Relaxed crystal structures

Ag2SrGeS4 (I-42m), relaxed in r2SCAN+rVV10:
{"group": "I-42m", "cell": {"a": 6.825, "c": 7.587}, "sites": [["Ag", "4d", 0, 0.5, 0.25], ["Sr", "2a", 0, 0, 0], ["Ge", "2b", 0, 0, 0.5], ["S", "8i", 0.1902, 0.1902, 0.3367]]}

Ag2CaSiS4 (I-42m), relaxed in r2SCAN+rVV10:
{"group": "I-42m", "cell": {"a": 6.877, "c": 7.009}, "sites": [["Ag", "4d", 0, 0.5, 0.25], ["Ca", "2a", 0, 0, 0], ["Si", "2b", 0, 0, 0.5], ["S", "8i", 0.1799, 0.1799, 0.3273]]}

Ag2LaAlS4 (I-42m), relaxed in r2SCAN+rVV10:
{"group": "I-42m", "cell": {"a": 6.862, "c": 7.206}, "sites": [["Ag", "4d", 0, 0.5, 0.25], ["La", "2a", 0, 0, 0], ["Al", "2b", 0, 0, 0.5], ["S", "8i", 0.1912, 0.1912, 0.3259]]}

LiAg2PS4 (I-42m), relaxed in r2SCAN+rVV10:
{"group": "I-42m", "cell": {"a": 7.044, "c": 6.165}, "sites": [["Ag", "4d", 0, 0.5, 0.25], ["Li", "2a", 0, 0, 0], ["P", "2b", 0, 0, 0.5], ["S", "8i", 0.1668, 0.1668, 0.3039]]}
